Relaxed structures: Im-3m Na(110) on Fd-3m YRh2(110)

6 cells of Na(110) on 2 of YRh2(110), with [1-1-1] along [001]; the film is strained by +3.3% and +3.3% in the plane and −2.4% along its normal. The learned potential PET-MAD placed the film on the substrate, for up to three pairs of terminations. DFT then relaxed up to 6 Å on each side of the interface, with the rest of the substrate held and the rest of the film rigid, and the same atoms of each slab alone.

The interface (Na24Rh40Y20), relaxed in r2SCAN+rVV10:
84
Lattice="0 7.4819 0 -10.581 0 0 0 0 35.84" pbc="T T F"
Y -10.574 2.005 6.961
Y -5.284 2.005 6.961
Rh -9.255 4.677 7.039
Rh -6.608 4.67 7.038
Rh -3.964 4.677 7.039
Rh -1.317 4.67 7.038
Y -7.928 7.344 6.962
Y -2.638 7.344 6.962
Rh -7.934 2.751 8.075
Rh -2.643 2.751 8.075
Rh -5.29 6.596 8.075
Rh 0.001 6.596 8.075
Rh -6.609 0.936 9.449
Rh -1.319 0.936 9.449
Rh -9.255 0.931 9.451
Rh -3.964 0.931 9.451
Y -10.578 3.762 9.554
Y -5.287 3.762 9.554
Y -7.932 5.59 9.556
Y -2.642 5.59 9.556
Rh -7.935 2.803 10.744
Rh -2.645 2.803 10.744
Rh -5.29 6.547 10.746
Rh 0 6.547 10.746
Y -7.936 0 12.117
Y -2.645 0 12.117
Y -5.29 1.871 12.117
Y 0 1.871 12.117
Rh -9.258 4.676 12.117
Rh -6.613 4.676 12.117
Rh -3.968 4.676 12.117
Rh -1.323 4.676 12.117
Rh -7.936 2.806 13.439
Rh -2.645 2.806 13.439
Rh -5.29 6.547 13.439
Rh 0 6.547 13.439
Rh -9.254 0.936 14.776
Rh -6.613 0.943 14.785
Rh -3.972 0.935 14.771
Rh -1.322 0.929 14.763
Y -10.569 3.738 14.792
Y -5.302 3.726 14.794
Y -7.932 5.635 14.815
Y -2.648 5.606 14.767
Rh -2.644 2.823 16.013
Rh -10.572 6.522 16.03
Rh -5.298 6.537 16.041
Rh -7.935 2.831 16.053
Rh -3.969 4.665 17.33
Rh -9.251 4.701 17.404
Rh -6.605 4.682 17.376
Rh -1.326 4.669 17.352
Y -0.008 1.924 17.485
Y -2.658 7.375 17.467
Y -5.268 2.002 17.578
Y -7.924 7.406 17.583
Rh -8 2.607 18.632
Rh -2.579 2.574 18.567
Rh -5.245 6.771 18.621
Rh -0.075 6.759 18.59
Na -0.093 4.2 20.065
Na -3.611 4.722 20.188
Na -7.268 5.09 20.177
Na -2.717 0.606 20.683
Na -9.652 0.943 20.706
Na -6.246 1.252 20.72
Na -8.234 3.646 23.196
Na -1.054 5.792 23.152
Na -4.747 6.52 23.215
Na -4.612 2.869 23.345
Na -1.153 2.082 23.361
Na -8.152 7.425 23.515
Na -2.889 0.316 26.203
Na -6.416 1.563 26.203
Na -9.943 2.81 26.203
Na -2.889 4.057 26.203
Na -6.416 5.304 26.203
Na -9.943 6.551 26.203
Na -8.179 0.32 29.087
Na -1.125 1.567 29.087
Na -4.652 2.814 29.087
Na -8.179 4.061 29.087
Na -1.125 5.308 29.087
Na -4.652 6.555 29.087

The strained slab of Im-3m Na(110) alone (Na24), relaxed in r2SCAN+rVV10:
24
Lattice="0 7.4819 0 -10.581 0 0 0 0 22.4" pbc="T T F"
Na -2.891 0.314 6.962
Na -6.417 1.561 6.957
Na -9.945 2.803 6.958
Na -2.889 4.054 6.959
Na -6.417 5.304 6.964
Na -9.942 6.545 6.952
Na -8.183 0.312 9.695
Na -1.127 1.565 9.701
Na -4.655 2.81 9.697
Na -8.181 4.049 9.7
Na -1.126 5.308 9.696
Na -4.653 6.55 9.703
Na -2.892 0.317 12.627
Na -6.419 1.564 12.627
Na -9.946 2.811 12.627
Na -2.892 4.058 12.627
Na -6.419 5.305 12.627
Na -9.946 6.552 12.627
Na -8.182 0.321 15.511
Na -1.129 1.568 15.511
Na -4.655 2.815 15.511
Na -8.182 4.062 15.511
Na -1.129 5.309 15.511
Na -4.655 6.556 15.511

The interface (Na24Rh40Y20), relaxed in r2SCAN+rVV10:
84
Lattice="0 7.4819 0 -10.581 0 0 0 0 36" pbc="T T F"
Rh -7.927 3.053 6.535
Rh -2.637 3.053 6.535
Y -10.576 3.522 7.486
Y -5.286 3.522 7.486
Y -7.933 5.655 7.634
Y -2.643 5.655 7.634
Rh -9.254 0.922 7.788
Rh -6.611 0.925 7.787
Rh -3.963 0.922 7.788
Rh -1.321 0.925 7.787
Rh -10.58 6.462 8.822
Rh -5.289 6.462 8.822
Rh -7.933 2.768 9.043
Rh -2.642 2.768 9.043
Rh -9.269 4.656 10.229
Rh -6.604 4.658 10.229
Rh -3.979 4.656 10.229
Rh -1.313 4.658 10.229
Y -5.291 1.873 10.29
Y 0 1.873 10.29
Y -7.937 7.465 10.295
Y -2.646 7.465 10.295
Rh -5.291 6.548 11.527
Rh 0 6.548 11.527
Rh -7.936 2.828 11.63
Rh -2.645 2.828 11.63
Rh -9.258 0.935 12.91
Rh -6.613 0.935 12.91
Rh -3.968 0.935 12.91
Rh -1.323 0.935 12.91
Y -5.29 3.741 12.91
Y 0 3.741 12.91
Y -7.936 5.611 12.91
Y -2.645 5.611 12.91
Rh -7.935 2.786 14.229
Rh -2.646 2.784 14.229
Rh -0.004 6.552 14.249
Rh -5.287 6.553 14.25
Y -10.579 1.85 15.522
Y -5.293 1.85 15.524
Rh -9.262 4.667 15.546
Rh -6.607 4.666 15.548
Y -7.935 7.475 15.525
Y -2.646 7.467 15.529
Rh -3.969 4.662 15.563
Rh -1.323 4.662 15.562
Rh -2.649 2.729 16.777
Rh -7.934 2.764 16.78
Rh -10.576 6.542 16.943
Rh -5.294 6.54 16.946
Rh -9.252 0.997 18.117
Rh -6.622 0.989 18.119
Rh -1.314 0.974 18.147
Y -7.932 5.687 18.105
Y -2.648 5.72 18.144
Rh -3.977 0.97 18.154
Y -5.274 3.614 18.197
Y -0.01 3.633 18.178
Rh -7.934 3.242 19.325
Rh -2.627 3.201 19.291
Na -5.488 6.396 20.33
Na -10.412 6.478 20.28
Na -2.664 0.853 20.931
Na -5.855 1.993 20.971
Na -10.099 2.075 20.955
Na -2.691 4.611 21.686
Na -8.018 4.592 22.154
Na -8.039 0.835 23.726
Na -0.69 6.168 23.9
Na -4.449 7.214 23.907
Na -1.157 2.347 24.008
Na -4.855 3.511 23.999
Na -2.801 1.039 26.725
Na -6.328 2.286 26.725
Na -9.855 3.533 26.725
Na -2.801 4.78 26.725
Na -6.328 6.027 26.725
Na -9.855 7.274 26.725
Na -8.091 1.043 29.609
Na -1.037 2.29 29.609
Na -4.564 3.537 29.609
Na -8.091 4.784 29.609
Na -1.037 6.031 29.609
Na -4.564 7.278 29.609

The interface (Na24Rh40Y20), relaxed in r2SCAN+rVV10:
84
Lattice="0 7.4819 0 -10.581 0 0 0 0 35.84" pbc="T T F"
Rh -7.933 2.995 6.564
Rh -2.642 2.995 6.564
Rh -5.293 6.368 6.563
Rh -0.002 6.368 6.563
Y -10.579 3.614 7.482
Y -5.288 3.614 7.482
Y -7.936 5.736 7.484
Y -2.645 5.736 7.484
Rh -9.258 0.935 7.776
Rh -6.617 0.933 7.776
Rh -3.968 0.935 7.776
Rh -1.326 0.933 7.776
Rh -7.936 2.835 9.067
Rh -2.645 2.835 9.067
Rh -10.578 6.514 9.065
Rh -5.287 6.514 9.065
Y -5.292 1.883 10.315
Y -0.001 1.883 10.315
Rh -9.26 4.674 10.333
Rh -6.614 4.677 10.332
Rh -3.97 4.674 10.333
Rh -1.323 4.677 10.332
Y -7.936 7.467 10.315
Y -2.645 7.467 10.315
Rh -7.936 2.806 11.69
Rh -2.645 2.806 11.69
Rh -5.29 6.547 11.69
Rh 0 6.547 11.69
Rh -9.258 0.935 13.013
Rh -6.613 0.935 13.013
Rh -3.968 0.935 13.013
Rh -1.323 0.935 13.013
Y -5.29 3.741 13.013
Y 0 3.741 13.013
Y -7.936 5.611 13.013
Y -2.645 5.611 13.013
Rh -7.948 2.771 14.39
Rh -2.634 2.787 14.378
Rh -10.568 6.581 14.39
Rh -5.302 6.566 14.377
Y -7.933 0.031 15.585
Y -2.646 0.023 15.568
Y -5.29 1.848 15.568
Y -0.002 1.839 15.584
Rh -9.259 4.675 15.68
Rh -6.621 4.661 15.661
Rh -3.968 4.677 15.654
Rh -1.315 4.691 15.661
Rh -2.632 2.844 17.023
Rh -10.575 6.541 17.049
Rh -5.305 6.51 17.023
Rh -7.94 2.809 17.05
Rh -3.97 0.937 18.072
Y -10.57 3.57 18.146
Y -5.312 3.647 18.109
Y -2.62 5.712 18.111
Y -7.952 5.776 18.144
Rh -6.598 0.93 18.207
Rh -1.341 0.938 18.203
Rh -9.26 0.934 18.273
Na -3.13 2.527 20.42
Na -4.787 6.853 20.435
Na -7.704 3.186 20.529
Na -0.238 6.101 20.58
Na -7.764 0.139 20.96
Na -0.183 1.681 20.957
Na -2.213 4.265 23.342
Na -5.856 5.217 23.369
Na -5.718 1.619 23.538
Na -2.316 0.384 23.553
Na -9.288 3.005 23.714
Na -9.347 6.659 23.787
Na -7.546 0.406 26.471
Na -0.492 1.653 26.471
Na -4.019 2.9 26.471
Na -7.546 4.147 26.471
Na -0.492 5.394 26.471
Na -4.019 6.641 26.471
Na -2.255 0.41 29.355
Na -5.782 1.657 29.355
Na -9.309 2.904 29.355
Na -2.255 4.151 29.355
Na -5.782 5.398 29.355
Na -9.309 6.645 29.355
